Relaxed structures: P42/mnm RuO2(100) on Fm-3m PtIn2(110)

2 cells of RuO2(100) on 1 of PtIn2(110), with [010] along [1-10]; the film is strained by +2.7% and +1.1% in the plane and −2.6% along its normal. The learned potential PET-MAD placed the film on the substrate, for up to three pairs of terminations. DFT then relaxed up to 6 Å on each side of the interface, with the rest of the substrate held and the rest of the film rigid, and the same atoms of each slab alone.

The interface (12 In, 24 O, 6 Pt and 12 Ru atoms), relaxed in r2SCAN+rVV10:
54
Lattice="4.5161 0 0 0 6.3868 0 0 0 40.32" pbc="T T F"
In 4.514 1.643 7.322
In 4.514 4.732 7.323
Pt 2.256 3.189 7.436
In 2.257 1.582 9.61
In 2.259 4.801 9.605
Pt 4.515 6.383 9.563
In 0 1.597 11.838
Pt 2.258 3.193 11.838
In 0 4.79 11.838
Pt 4.458 0.003 14.06
In 2.212 1.624 14.113
In 2.213 4.768 14.11
In 4.465 1.61 16.283
In 4.465 4.789 16.283
Pt 2.203 3.2 16.47
Pt 0.123 0.009 18.438
In 2.275 1.573 18.643
In 2.275 4.832 18.638
O 3.478 1.711 20.351
O 3.476 4.731 20.351
Ru 4.344 0.029 21.174
Ru 4.282 3.221 21.294
O 0.728 1.609 21.978
O 0.728 4.835 21.978
O 2.957 0.03 22.498
O 2.951 3.223 22.573
Ru 2.101 1.615 23.36
Ru 2.101 4.83 23.359
O 1.233 0.03 24.214
O 1.233 3.223 24.221
O 3.502 1.622 24.686
O 3.502 4.826 24.686
Ru 4.339 0.031 25.549
Ru 4.343 3.225 25.544
O 0.663 1.627 26.413
O 0.663 4.82 26.413
O 2.919 0.034 26.836
O 2.919 3.227 26.836
Ru 2.091 1.619 27.715
Ru 2.091 4.812 27.715
O 1.255 0.023 28.579
O 1.255 3.217 28.579
O 3.512 1.622 29.035
O 3.512 4.816 29.035
Ru 4.356 0.025 29.899
Ru 4.356 3.219 29.899
O 0.676 1.621 30.769
O 0.676 4.814 30.769
O 2.975 0.023 31.245
O 2.975 3.216 31.245
Ru 2.013 1.616 32.091
Ru 2.013 4.809 32.091
O 1.46 0.02 32.996
O 1.46 3.213 32.996

The slab of Fm-3m PtIn2(110) alone (12 In and 6 Pt atoms), relaxed in r2SCAN+rVV10:
18
Lattice="4.5161 0 0 0 6.3868 0 0 0 25.6" pbc="T T F"
In 4.514 1.643 7.165
In 4.514 4.732 7.166
Pt 2.256 3.189 7.279
In 2.259 4.801 9.448
Pt 4.515 6.383 9.406
In 2.257 1.582 9.453
In 0 1.597 11.681
Pt 2.258 3.193 11.681
In 0 4.79 11.681
Pt 0 0 13.934
In 2.258 1.617 13.947
In 2.258 4.771 13.946
In 0 1.584 16.177
In 0 4.805 16.177
Pt 2.258 3.194 16.264
Pt 0 0.001 18.366
In 2.258 1.577 18.537
In 2.258 4.811 18.537

The strained slab of P42/mnm RuO2(100) alone (24 O and 12 Ru atoms), relaxed in r2SCAN+rVV10:
36
Lattice="4.5161 0 0 0 6.3868 0 0 0 25.92" pbc="T T F"
O 3.721 1.633 6.59
O 3.721 4.827 6.59
Ru 4.254 0.037 7.508
Ru 4.254 3.23 7.508
O 0.705 1.633 8.352
O 0.705 4.827 8.352
O 2.913 0.037 8.832
O 2.913 3.231 8.832
Ru 2.079 1.634 9.693
Ru 2.079 4.827 9.693
O 1.225 0.037 10.556
O 1.226 3.231 10.556
O 3.485 1.634 11.011
O 3.485 4.828 11.011
Ru 4.322 0.039 11.879
Ru 4.322 3.232 11.879
O 0.646 1.634 12.745
O 0.646 4.827 12.745
O 2.901 0.041 13.168
O 2.901 3.234 13.168
Ru 2.073 1.626 14.046
Ru 2.073 4.819 14.046
O 1.237 0.031 14.91
O 1.237 3.224 14.91
O 3.494 1.629 15.366
O 3.494 4.823 15.366
Ru 4.338 0.033 16.231
Ru 4.338 3.226 16.231
O 0.659 1.628 17.1
O 0.659 4.822 17.1
O 2.958 0.03 17.576
O 2.958 3.224 17.576
Ru 1.996 1.623 18.422
Ru 1.996 4.816 18.422
O 1.443 0.027 19.327
O 1.443 3.22 19.327
